Relaxed structures from a DFT study of these cases:
- tetrakis(dimethylamido)hafnium adsorbed on a full inhibitor layer of acetylacetone (enol) (bound by Hacac + OH* → C5H7O2* + H2O; 2.8 per nm²) on Cu2O(100) with 5.6 bridging OH per nm² (a model of copper's native oxide)
- the reaction [C5H7O2]* + Hf(NMe2)4 → NMe2* + [C5H7O2]Hf(NMe2)3* (Hf(NMe2)4 = tetrakis(dimethylamido)hafnium) at a full inhibitor layer of acetylacetone (enol) (bound by Hacac + OH* → C5H7O2* + H2O; 2.8 per nm²) on Cu2O(100) with 5.6 bridging OH per nm² (a model of copper's native oxide)
- the reaction O-H* + Hf(NMe2)4 → O-Hf(NMe2)3* + HNMe2 (Hf(NMe2)4 = tetrakis(dimethylamido)hafnium) at a full inhibitor layer of acetylacetone (enol) (bound by Hacac + OH* → C5H7O2* + H2O; 2.8 per nm²) on Cu2O(100) with 5.6 bridging OH per nm² (a model of copper's native oxide)
- the reaction Hf(NMe2)4 → Hf(NMe2)3* + NMe2* (Hf(NMe2)4 = tetrakis(dimethylamido)hafnium) at a full inhibitor layer of acetylacetone (enol) (bound by Hacac + OH* → C5H7O2* + H2O; 2.8 per nm²) on Cu2O(100) with 5.6 bridging OH per nm² (a model of copper's native oxide)
- tetrakis(dimethylamido)hafnium adsorbed on a full inhibitor layer of acetylacetone (enol) (bound by Hacac + OH* → C5H7O2* + H2O; 2.8 per nm²), less one molecule per cell, on Cu2O(100) with 5.6 bridging OH per nm² (a model of copper's native oxide)
- the reaction O-H* + Hf(NMe2)4 → O-Hf(NMe2)3* + HNMe2 (Hf(NMe2)4 = tetrakis(dimethylamido)hafnium) at a full inhibitor layer of acetylacetone (enol) (bound by Hacac + OH* → C5H7O2* + H2O; 2.8 per nm²), less one molecule per cell, on Cu2O(100) with 5.6 bridging OH per nm² (a model of copper's native oxide)
- the reaction [C5H7O2]* + Hf(NMe2)4 → NMe2* + [C5H7O2]Hf(NMe2)3* (Hf(NMe2)4 = tetrakis(dimethylamido)hafnium) at a full inhibitor layer of acetylacetone (enol) (bound by Hacac + OH* → C5H7O2* + H2O; 2.8 per nm²), less one molecule per cell, on Cu2O(100) with 5.6 bridging OH per nm² (a model of copper's native oxide)
- the reaction Hf(NMe2)4 → Hf(NMe2)3* + NMe2* (Hf(NMe2)4 = tetrakis(dimethylamido)hafnium) at a full inhibitor layer of acetylacetone (enol) (bound by Hacac + OH* → C5H7O2* + H2O; 2.8 per nm²), less one molecule per cell, on Cu2O(100) with 5.6 bridging OH per nm² (a model of copper's native oxide)

They can include metastable forms and reference structures, such as a clean host or a free molecule. Learned potentials proposed many of the starting structures, and made any amorphous part.

A slab (C28Cu64H64HfN4O44), relaxed in r2SCAN+rVV10 with the first 56 atoms held:
205
Lattice="11.9648 0 0 0 11.9648 0 0 0 32.5" pbc="T T F"
H 2.984 0.804 6.008
H 8.967 0.816 6.012
H 5.975 3.802 6.002
H 11.955 3.81 6.005
H 2.991 6.791 6.003
H 8.97 6.787 6
H 5.982 9.79 6.003
H 11.963 9.783 6.015
O 5.976 2.989 6.521
O 11.957 2.994 6.521
O 2.989 5.976 6.522
O 8.971 5.975 6.521
O 5.98 8.975 6.521
O 11.962 8.967 6.53
O 2.984 11.954 6.526
O 8.966 11.963 6.525
Cu 1.565 0.014 7.71
Cu 4.402 0.014 7.711
Cu 7.549 0.019 7.711
Cu 10.384 0.017 7.71
Cu 1.411 3.013 7.706
Cu 4.558 3.011 7.706
Cu 7.394 3.013 7.707
Cu 10.54 3.014 7.707
Cu 1.57 6.001 7.707
Cu 4.406 5.999 7.708
Cu 7.552 5.999 7.706
Cu 10.388 6.001 7.708
Cu 1.416 8.988 7.714
Cu 4.563 8.997 7.707
Cu 7.397 8.995 7.708
Cu 10.542 8.988 7.713
O 5.975 0.001 8.656
O 2.984 2.989 8.651
O 8.967 2.991 8.653
O 5.98 5.982 8.652
O 11.962 5.983 8.652
O 2.992 8.972 8.655
O 8.968 8.971 8.656
O 11.957 11.963 8.655
Cu 2.983 1.487 9.713
Cu 5.978 1.505 9.71
Cu 8.969 1.488 9.714
Cu 11.959 1.503 9.708
Cu 2.985 4.491 9.708
Cu 5.98 4.481 9.716
Cu 8.97 4.493 9.71
Cu 11.96 4.482 9.714
Cu 2.989 7.469 9.715
Cu 5.978 7.486 9.708
Cu 8.969 7.469 9.718
Cu 11.961 7.485 9.71
Cu 2.986 10.476 9.71
Cu 5.977 10.463 9.717
Cu 8.969 10.476 9.71
Cu 11.958 10.46 9.715
O 6.047 2.991 10.791
O 11.901 2.989 10.789
O 2.94 5.976 10.789
O 9.011 5.978 10.792
O 0.069 8.971 10.789
O 5.905 8.971 10.787
O 3.033 11.962 10.79
O 8.935 11.962 10.789
Cu 4.529 2.959 11.824
Cu 7.496 5.943 11.832
Cu 10.51 8.923 11.811
Cu 7.397 8.953 11.845
Cu 1.524 11.934 11.837
Cu 7.493 0.006 11.927
Cu 1.424 2.985 11.855
Cu 7.528 2.981 11.892
Cu 10.478 3.002 11.95
Cu 1.506 5.987 11.935
Cu 4.417 5.963 11.87
Cu 10.5 5.973 11.879
Cu 1.544 8.956 11.897
Cu 4.523 11.961 11.875
Cu 10.42 11.959 11.859
Cu 4.486 8.973 11.951
O 2.981 2.963 12.817
O 5.963 5.938 12.85
O 8.958 8.908 12.795
O 11.958 11.941 12.854
O 8.989 2.988 13.013
O 0.006 5.978 12.981
O 3.001 8.943 13.018
O 5.996 11.963 12.975
Cu 9.077 10.485 13.72
Cu 3.02 1.426 13.813
Cu 0.054 1.538 13.812
Cu 6.048 4.4 13.843
Cu 3.055 4.506 13.801
Cu 8.983 7.388 13.819
Cu 6.046 7.508 13.791
Cu 0.04 10.392 13.836
Cu 6.027 1.603 13.887
Cu 8.964 4.605 13.898
Cu 0.009 7.585 13.885
Cu 2.994 10.569 13.887
Cu 9.017 1.435 14.041
Cu 0.006 4.433 14.021
Cu 5.984 10.408 14.005
Cu 2.998 7.39 14.051
O 3.05 0.057 15.041
O 0.097 2.882 15.115
O 6.108 3.031 15.072
O 3.092 5.822 15.127
O 8.996 6.043 15.073
O 6.075 8.852 15.095
O 0.059 9.019 15.062
O 9.137 11.799 15.053
H 3.947 0.04 15.428
H 7.009 3.005 15.45
H 9.89 6.022 15.469
H 0.95 8.991 15.464
O 11.575 5.561 15.893
O 2.608 8.488 15.938
O 5.63 11.543 15.871
O 8.668 2.478 15.967
H 8.663 9.482 16.181
H 1.467 0.983 16.34
H 5.764 6.585 16.325
H 10.376 9.821 16.347
C 9.133 11.548 16.333
C 0.235 2.723 16.402
H 2.854 3.546 16.382
H 4.549 3.979 16.421
C 3.216 5.639 16.413
C 6.13 8.678 16.387
H 11.713 0.664 16.514
H 7.452 7.014 16.488
C 9.382 10.125 16.7
C 0.553 1.333 16.836
C 3.565 4.249 16.825
C 6.443 7.286 16.822
C 11.763 5.101 17.044
C 5.739 11.067 17.027
C 8.668 1.919 17.092
C 2.772 8.009 17.085
C 8.931 0.543 17.309
C 0.117 3.748 17.324
C 3.077 6.648 17.348
C 5.97 9.696 17.309
H 9.3 9.966 17.773
H 5.736 1.069 17.851
H 0.665 1.259 17.917
H 3.56 4.129 17.908
H 11.71 7.07 17.862
H 6.357 7.164 17.901
H 2.758 9.962 17.941
H 7.508 3.421 18.062
C 5.588 0.045 18.193
C 11.584 6.045 18.208
H 8.937 0.187 18.332
C 8.369 2.787 18.288
C 2.587 8.935 18.261
H 0.277 3.48 18.361
H 3.218 6.365 18.383
H 6.04 9.416 18.353
H 9.223 3.45 18.453
H 11.451 11.059 18.493
H 10.564 5.935 18.593
H 1.554 8.854 18.613
H 4.574 11.922 18.598
H 0.309 5.83 19.026
H 6.29 11.77 18.994
H 3.243 8.681 19.096
H 8.183 2.212 19.195
H 9.022 7.673 19.175
H 7.993 9.08 19.439
H 10.668 1.29 19.48
H 11.266 9.597 19.477
C 11.464 10.671 19.521
C 8.364 8.159 19.911
H 0.521 10.814 19.908
H 7.491 7.504 20.061
N 10.488 11.332 20.365
C 10.752 0.789 20.456
H 11.765 0.984 20.841
H 5.249 10.706 20.801
H 6.241 1.064 20.929
H 10.047 1.278 21.137
H 10.239 6.715 21.214
N 9.041 8.454 21.157
H 6.203 9.358 21.441
Hf 9.081 10.438 21.545
N 7.181 11.217 21.52
C 5.974 10.418 21.577
C 6.895 0.658 21.715
H 7.816 1.25 21.709
C 9.517 7.27 21.832
H 8.693 6.579 22.067
H 5.462 10.526 22.547
H 6.395 0.839 22.679
H 10.008 7.542 22.767
H 11.798 10.882 22.901
N 9.778 10.689 23.436
C 11.167 10.895 23.791
H 7.872 10.592 24.316
H 11.316 11.861 24.298
H 11.528 10.113 24.475
C 8.918 10.728 24.602
H 8.999 11.687 25.135
H 9.176 9.936 25.32

A slab (C28Cu64H64HfN4O44), relaxed in r2SCAN+rVV10 with the first 56 atoms held:
205
Lattice="11.9648 0 0 0 11.9648 0 0 0 32.5" pbc="T T F"
H 2.984 0.804 6.008
H 8.967 0.816 6.012
H 5.975 3.802 6.002
H 11.955 3.81 6.005
H 2.991 6.791 6.003
H 8.97 6.787 6
H 5.982 9.79 6.003
H 11.963 9.783 6.015
O 5.976 2.989 6.521
O 11.957 2.994 6.521
O 2.989 5.976 6.522
O 8.971 5.975 6.521
O 5.98 8.975 6.521
O 11.962 8.967 6.53
O 2.984 11.954 6.526
O 8.966 11.963 6.525
Cu 1.565 0.014 7.71
Cu 4.402 0.014 7.711
Cu 7.549 0.019 7.711
Cu 10.384 0.017 7.71
Cu 1.411 3.013 7.706
Cu 4.558 3.011 7.706
Cu 7.394 3.013 7.707
Cu 10.54 3.014 7.707
Cu 1.57 6.001 7.707
Cu 4.406 5.999 7.708
Cu 7.552 5.999 7.706
Cu 10.388 6.001 7.708
Cu 1.416 8.988 7.714
Cu 4.563 8.997 7.707
Cu 7.397 8.995 7.708
Cu 10.542 8.988 7.713
O 5.975 0.001 8.656
O 2.984 2.989 8.651
O 8.967 2.991 8.653
O 5.98 5.982 8.652
O 11.962 5.983 8.652
O 2.992 8.972 8.655
O 8.968 8.971 8.656
O 11.957 11.963 8.655
Cu 2.983 1.487 9.713
Cu 5.978 1.505 9.71
Cu 8.969 1.488 9.714
Cu 11.959 1.503 9.708
Cu 2.985 4.491 9.708
Cu 5.98 4.481 9.716
Cu 8.97 4.493 9.71
Cu 11.96 4.482 9.714
Cu 2.989 7.469 9.715
Cu 5.978 7.486 9.708
Cu 8.969 7.469 9.718
Cu 11.961 7.485 9.71
Cu 2.986 10.476 9.71
Cu 5.977 10.463 9.717
Cu 8.969 10.476 9.71
Cu 11.958 10.46 9.715
O 6.035 2.991 10.79
O 11.902 2.989 10.788
O 2.925 5.977 10.788
O 9.037 5.979 10.791
O 0.051 8.97 10.79
O 5.942 8.971 10.789
O 3.049 11.962 10.789
O 8.907 11.962 10.79
Cu 4.516 2.956 11.823
Cu 7.517 5.944 11.822
Cu 10.503 8.937 11.831
Cu 1.529 11.934 11.82
Cu 1.424 2.976 11.854
Cu 7.515 2.99 11.89
Cu 10.475 2.998 11.945
Cu 1.499 5.972 11.946
Cu 4.413 5.975 11.853
Cu 10.514 5.959 11.896
Cu 1.543 8.967 11.873
Cu 4.505 8.98 11.93
Cu 7.43 8.963 11.855
Cu 4.531 11.961 11.888
Cu 10.394 11.961 11.855
Cu 7.484 0.017 11.951
O 2.974 2.95 12.826
O 5.971 5.948 12.815
O 8.97 8.939 12.844
O 11.949 11.943 12.818
O 5.991 0.015 13.008
O 8.981 2.991 12.999
O 0.012 5.935 13.012
O 3.01 8.969 12.98
Cu 3.037 1.416 13.828
Cu 0.1 1.525 13.792
Cu 5.995 4.422 13.829
Cu 3.061 4.512 13.779
Cu 9.016 7.399 13.838
Cu 6.082 7.515 13.758
Cu 0.054 10.398 13.799
Cu 9.017 10.503 13.797
Cu 5.967 1.631 13.897
Cu 8.981 4.598 13.903
Cu 0.029 7.562 13.875
Cu 3.02 10.579 13.883
Cu 8.956 1.437 14.026
Cu 3.005 7.41 14.006
Cu 6.016 10.433 14.045
Cu 0.015 4.397 14.065
O 0.093 9.021 15.017
O 3.084 0.05 15.059
O 0.14 2.828 15.134
O 5.999 3.068 15.072
O 3.098 5.848 15.088
O 9.045 6.036 15.075
O 6.135 8.845 15.075
O 9.064 11.84 15.105
H 3.983 0.03 15.443
H 0.986 9.003 15.414
H 6.891 3.039 15.473
H 9.943 6.006 15.462
O 8.55 2.538 15.906
O 2.664 8.536 15.874
O 5.643 11.519 15.949
O 11.584 5.48 15.96
H 10.456 9.934 16.237
H 11.829 0.526 16.343
H 2.696 3.595 16.328
H 5.73 6.544 16.284
C 0.199 2.623 16.42
H 4.408 3.948 16.445
C 3.153 5.666 16.379
H 7.432 6.934 16.416
C 6.144 8.628 16.361
C 9.227 11.672 16.387
H 1.548 0.98 16.451
H 8.759 9.611 16.57
C 0.548 1.231 16.825
C 3.42 4.263 16.806
C 6.435 7.226 16.772
C 9.588 10.287 16.806
C 2.769 8.054 17.027
C 8.736 2.068 17.055
C 11.648 4.972 17.106
C 5.672 10.979 17.083
C 9.092 0.722 17.32
C 3.015 6.685 17.304
C 5.928 9.606 17.314
C 11.952 3.613 17.365
H 0.502 1.095 17.905
H 3.357 4.143 17.887
H 6.362 7.107 17.853
H 2.767 10.008 17.882
H 9.799 10.229 17.872
H 8.969 3.968 17.98
H 10.505 6.495 18.063
H 4.415 0.348 18.169
C 8.522 3.002 18.218
C 2.582 8.982 18.199
H 6.131 0.715 18.273
H 7.446 3.167 18.339
C 11.39 5.891 18.275
H 3.103 6.403 18.346
H 5.942 9.278 18.346
C 5.405 11.862 18.276
H 9.267 0.449 18.352
H 0.051 3.306 18.401
H 0.271 6.579 18.36
H 1.544 8.913 18.545
H 5.762 5.107 18.681
H 3.235 8.715 19.032
H 8.115 6.046 19.087
H 8.924 2.619 19.156
H 11.264 5.361 19.219
H 5.462 11.32 19.221
H 8.145 8.857 19.273
H 7.955 10.605 19.357
C 5.601 5.227 19.762
H 4.538 5.425 19.914
C 8.14 9.705 19.962
C 7.822 6.057 20.147
H 5.839 4.263 20.237
N 6.4 6.297 20.314
H 9.15 9.801 20.394
H 8.129 5.094 20.585
H 8.414 6.842 20.637
H 2.63 9.967 20.827
H 2.287 7.43 21.03
N 7.135 9.539 20.985
H 4.217 10.609 21.266
H 6.897 11.6 21.416
Hf 5.983 7.925 21.457
N 4.045 8.533 21.478
C 3.469 9.858 21.528
C 3.077 7.502 21.793
H 3.561 6.518 21.854
C 7.138 10.65 21.917
H 8.116 10.773 22.405
H 3.083 10.093 22.532
H 6.396 10.501 22.71
H 2.589 7.681 22.762
H 7.712 5.885 23.002
N 6.338 7.422 23.408
C 7.265 6.405 23.853
H 5.001 8.846 24.182
H 6.768 5.647 24.477
H 8.084 6.83 24.454
C 5.732 8.109 24.527
H 6.477 8.637 25.142
H 5.203 7.409 25.194

A slab (C28Cu64H64HfN4O44), relaxed in r2SCAN+rVV10 with the first 56 atoms held:
205
Lattice="11.9648 0 0 0 11.9648 0 0 0 32.5" pbc="T T F"
H 2.984 0.804 6.008
H 8.967 0.816 6.012
H 5.975 3.802 6.002
H 11.955 3.81 6.005
H 2.991 6.791 6.003
H 8.97 6.787 6
H 5.982 9.79 6.003
H 11.963 9.783 6.015
O 5.976 2.989 6.521
O 11.957 2.994 6.521
O 2.989 5.976 6.522
O 8.971 5.975 6.521
O 5.98 8.975 6.521
O 11.962 8.967 6.53
O 2.984 11.954 6.526
O 8.966 11.963 6.525
Cu 1.565 0.014 7.71
Cu 4.402 0.014 7.711
Cu 7.549 0.019 7.711
Cu 10.384 0.017 7.71
Cu 1.411 3.013 7.706
Cu 4.558 3.011 7.706
Cu 7.394 3.013 7.707
Cu 10.54 3.014 7.707
Cu 1.57 6.001 7.707
Cu 4.406 5.999 7.708
Cu 7.552 5.999 7.706
Cu 10.388 6.001 7.708
Cu 1.416 8.988 7.714
Cu 4.563 8.997 7.707
Cu 7.397 8.995 7.708
Cu 10.542 8.988 7.713
O 5.975 0.001 8.656
O 2.984 2.989 8.651
O 8.967 2.991 8.653
O 5.98 5.982 8.652
O 11.962 5.983 8.652
O 2.992 8.972 8.655
O 8.968 8.971 8.656
O 11.957 11.963 8.655
Cu 2.983 1.487 9.713
Cu 5.978 1.505 9.71
Cu 8.969 1.488 9.714
Cu 11.959 1.503 9.708
Cu 2.985 4.491 9.708
Cu 5.98 4.481 9.716
Cu 8.97 4.493 9.71
Cu 11.96 4.482 9.714
Cu 2.989 7.469 9.715
Cu 5.978 7.486 9.708
Cu 8.969 7.469 9.718
Cu 11.961 7.485 9.71
Cu 2.986 10.476 9.71
Cu 5.977 10.463 9.717
Cu 8.969 10.476 9.71
Cu 11.958 10.46 9.715
O 6.049 2.99 10.791
O 11.897 2.99 10.788
O 2.936 5.977 10.789
O 9.021 5.978 10.792
O 0.07 8.971 10.79
O 5.903 8.971 10.787
O 3.038 11.962 10.789
O 8.926 11.962 10.789
Cu 4.529 2.958 11.822
Cu 7.503 5.939 11.827
Cu 10.509 8.921 11.81
Cu 7.396 8.954 11.843
Cu 1.525 11.935 11.83
Cu 4.525 0.002 11.878
Cu 7.489 0.01 11.931
Cu 1.422 2.988 11.851
Cu 7.529 2.984 11.895
Cu 1.505 5.994 11.939
Cu 4.419 5.962 11.862
Cu 10.506 5.979 11.883
Cu 1.544 8.96 11.898
Cu 10.415 11.959 11.853
Cu 10.475 3.01 11.951
Cu 4.484 8.979 11.953
O 2.98 2.968 12.813
O 5.966 5.937 12.838
O 8.957 8.906 12.793
O 11.955 11.948 12.842
O 5.994 0.007 12.982
O 8.988 2.994 13.017
O 0.009 5.989 12.99
O 3 8.95 13.021
Cu 9.068 10.488 13.714
Cu 3.002 1.433 13.811
Cu 0.048 1.545 13.801
Cu 6.035 4.403 13.841
Cu 3.062 4.512 13.793
Cu 8.975 7.388 13.82
Cu 6.043 7.509 13.779
Cu 0.029 10.404 13.83
Cu 6.013 1.611 13.895
Cu 8.96 4.608 13.906
Cu 0.002 7.597 13.893
Cu 2.981 10.577 13.888
Cu 9.006 1.439 14.041
Cu 11.957 4.44 14.022
Cu 5.971 10.41 14.001
Cu 2.993 7.398 14.052
O 3.022 0.065 15.041
O 0.084 2.886 15.108
O 6.086 3.041 15.077
O 3.1 5.828 15.121
O 8.987 6.046 15.079
O 6.065 8.851 15.085
O 0.047 9.037 15.063
O 9.124 11.8 15.051
H 3.916 0.049 15.434
H 6.987 3.017 15.457
H 9.881 6.03 15.474
H 0.937 9.011 15.466
O 11.574 5.569 15.907
O 5.602 11.539 15.874
O 8.643 2.473 15.974
O 2.598 8.492 15.953
H 8.624 9.478 16.16
H 1.426 0.975 16.348
H 2.801 3.539 16.349
H 5.711 6.581 16.298
H 10.337 9.808 16.34
C 9.101 11.541 16.329
C 0.193 2.715 16.396
H 4.497 3.961 16.429
C 3.174 5.629 16.409
C 6.098 8.669 16.377
H 11.668 0.654 16.472
H 7.402 6.991 16.483
C 9.341 10.115 16.688
C 0.499 1.32 16.824
C 3.507 4.233 16.815
C 6.391 7.271 16.807
C 5.699 11.055 17.027
C 8.623 1.906 17.095
C 11.73 5.091 17.055
C 2.705 7.991 17.097
C 8.885 0.529 17.308
C 0.064 3.731 17.325
C 5.93 9.682 17.303
C 2.996 6.625 17.351
H 9.252 9.949 17.76
H 5.656 1.051 17.866
H 0.58 1.234 17.906
H 3.476 4.102 17.896
H 6.29 7.143 17.884
H 11.601 7.05 17.894
H 2.266 9.901 17.948
H 7.392 3.343 18.072
C 5.53 0.022 18.2
C 11.535 6.016 18.232
H 8.878 0.166 18.328
C 8.296 2.768 18.29
C 2.502 8.893 18.29
H 5.991 9.394 18.345
H 0.196 3.449 18.362
H 9.108 3.488 18.43
H 3.09 6.326 18.387
H 11.419 11.03 18.466
H 4.519 11.873 18.607
H 10.537 5.85 18.652
H 1.693 8.518 18.922
H 3.407 8.921 18.902
H 0.297 5.827 19.024
H 6.24 11.754 18.997
H 8.987 7.596 19.118
H 8.159 2.194 19.206
H 7.949 8.994 19.399
H 11.258 9.556 19.433
H 10.617 1.242 19.482
C 11.441 10.632 19.49
C 8.335 8.075 19.864
H 0.498 10.783 19.874
H 7.47 7.413 20.024
N 10.46 11.272 20.343
C 10.707 0.73 20.452
H 11.718 0.933 20.839
H 5.218 10.631 20.793
H 6.202 0.98 20.975
H 9.997 1.202 21.14
H 10.248 6.648 21.145
N 9.026 8.372 21.103
H 6.18 9.265 21.385
Hf 9.062 10.351 21.513
N 7.157 11.123 21.506
C 5.951 10.321 21.554
C 6.868 0.557 21.742
H 7.787 1.153 21.738
C 9.518 7.189 21.766
H 8.704 6.484 21.994
H 5.449 10.4 22.531
H 6.381 0.712 22.717
H 10.005 7.459 22.705
H 11.781 10.844 22.87
N 9.77 10.572 23.403
C 11.153 10.809 23.762
H 7.869 10.397 24.282
H 11.274 11.761 24.3
H 11.541 10.016 24.419
C 8.912 10.554 24.57
H 8.965 11.5 25.129
H 9.193 9.75 25.267

A slab (C20Cu64H40O44), relaxed in r2SCAN+rVV10 with the first 56 atoms held:
168
Lattice="11.9648 0 0 0 11.9648 0 0 0 27.5" pbc="T T F"
H 2.984 0.804 6.008
H 8.967 0.816 6.012
H 5.975 3.802 6.002
H 11.955 3.81 6.005
H 2.991 6.791 6.003
H 8.97 6.787 6
H 5.982 9.79 6.003
H 11.963 9.783 6.015
O 5.976 2.989 6.521
O 11.957 2.994 6.521
O 2.989 5.976 6.522
O 8.971 5.975 6.521
O 5.98 8.975 6.521
O 11.962 8.967 6.53
O 2.984 11.954 6.526
O 8.966 11.963 6.525
Cu 1.565 0.014 7.71
Cu 4.402 0.014 7.711
Cu 7.549 0.019 7.711
Cu 10.384 0.017 7.71
Cu 1.411 3.013 7.706
Cu 4.558 3.011 7.706
Cu 7.394 3.013 7.707
Cu 10.54 3.014 7.707
Cu 1.57 6.001 7.706
Cu 4.406 5.999 7.708
Cu 7.552 5.999 7.706
Cu 10.388 6.001 7.708
Cu 1.416 8.988 7.714
Cu 4.563 8.997 7.706
Cu 7.397 8.995 7.708
Cu 10.542 8.988 7.713
O 5.975 0.001 8.656
O 2.984 2.989 8.651
O 8.967 2.991 8.653
O 5.98 5.982 8.652
O 11.962 5.983 8.652
O 2.992 8.972 8.655
O 8.968 8.971 8.656
O 11.957 11.963 8.655
Cu 2.983 1.487 9.713
Cu 5.978 1.505 9.71
Cu 8.969 1.488 9.714
Cu 11.959 1.503 9.708
Cu 2.985 4.491 9.708
Cu 5.98 4.481 9.716
Cu 8.97 4.493 9.71
Cu 11.96 4.482 9.714
Cu 2.989 7.469 9.715
Cu 5.978 7.486 9.708
Cu 8.969 7.469 9.718
Cu 11.961 7.485 9.71
Cu 2.986 10.476 9.71
Cu 5.977 10.463 9.717
Cu 8.969 10.476 9.71
Cu 11.958 10.46 9.715
O 6.025 2.99 10.79
O 11.921 2.989 10.788
O 2.927 5.977 10.788
O 9.036 5.978 10.79
O 0.043 8.97 10.791
O 5.939 8.97 10.79
O 3.05 11.963 10.788
O 8.909 11.962 10.79
Cu 4.512 2.956 11.831
Cu 7.517 5.943 11.822
Cu 10.495 8.937 11.833
Cu 1.533 11.925 11.822
Cu 7.483 0.001 11.947
Cu 1.438 2.982 11.863
Cu 7.514 2.983 11.877
Cu 10.485 2.995 11.933
Cu 1.503 5.981 11.947
Cu 4.415 5.974 11.853
Cu 10.517 5.965 11.89
Cu 1.531 8.963 11.878
Cu 4.503 8.977 11.933
Cu 7.421 8.963 11.865
Cu 4.531 11.948 11.888
Cu 10.397 11.957 11.854
O 2.981 2.96 12.848
O 5.971 5.949 12.816
O 8.963 8.942 12.85
O 11.953 11.928 12.817
O 8.986 2.983 12.978
O 0.013 5.956 13.008
O 3.004 8.964 12.978
O 5.993 11.939 13.006
Cu 3.041 1.414 13.832
Cu 0.097 1.516 13.782
Cu 6.005 4.413 13.815
Cu 3.061 4.519 13.806
Cu 9.027 7.398 13.835
Cu 6.079 7.499 13.785
Cu 0.024 10.393 13.816
Cu 9.044 10.504 13.805
Cu 5.981 1.598 13.881
Cu 8.996 4.591 13.882
Cu -0.001 7.58 13.883
Cu 3.012 10.572 13.881
Cu 8.982 1.435 14.016
Cu 0.029 4.407 14.047
Cu 3.005 7.415 14.016
Cu 6.013 10.39 14.046
O 6.028 3.045 15.043
O 0.047 9.026 15.046
O 3.078 0.042 15.057
O 0.151 2.832 15.11
O 3.103 5.861 15.11
O 9.063 6.025 15.06
O 6.135 8.816 15.111
O 9.083 11.846 15.109
H 3.977 0.014 15.443
H 6.924 3.025 15.435
H 9.961 5.996 15.446
H 0.943 9.005 15.437
O 8.599 2.561 15.883
O 11.612 5.488 15.94
O 2.621 8.542 15.882
O 5.629 11.474 15.937
H 11.778 0.539 16.323
H 5.802 6.525 16.328
H 1.511 0.947 16.423
C 0.204 2.625 16.396
H 2.76 3.619 16.417
H 4.473 3.987 16.417
C 3.2 5.694 16.399
H 7.5 6.936 16.43
C 6.19 8.612 16.398
H 8.744 9.601 16.41
H 10.456 9.975 16.418
C 9.178 11.678 16.398
C 0.519 1.226 16.801
C 3.508 4.302 16.834
C 6.507 7.214 16.805
C 9.488 10.285 16.832
C 8.727 2.09 17.04
C 2.756 8.073 17.038
C 11.679 4.979 17.086
C 5.698 10.967 17.083
C 9.033 0.734 17.322
C 0.011 3.617 17.342
C 3.059 6.718 17.322
C 5.997 9.606 17.342
H 0.475 1.091 17.88
H 8.905 4.009 17.947
H 3.516 4.203 17.919
H 6.461 7.081 17.885
H 2.913 10.002 17.928
H 9.492 10.184 17.916
H 4.476 0.422 18.094
H 10.47 6.411 18.094
C 8.488 3.032 18.192
C 2.526 9.018 18.191
H 6.203 0.697 18.257
H 7.407 3.162 18.312
C 11.42 5.896 18.255
H 0.235 6.661 18.271
H 1.446 9.121 18.343
C 5.434 11.885 18.25
H 9.146 0.457 18.362
H 0.074 3.308 18.377
H 3.176 6.442 18.362
H 6.062 9.3 18.378
H 8.9 2.669 19.134
H 2.974 8.67 19.122
H 11.401 5.377 19.212
H 5.429 11.371 19.21
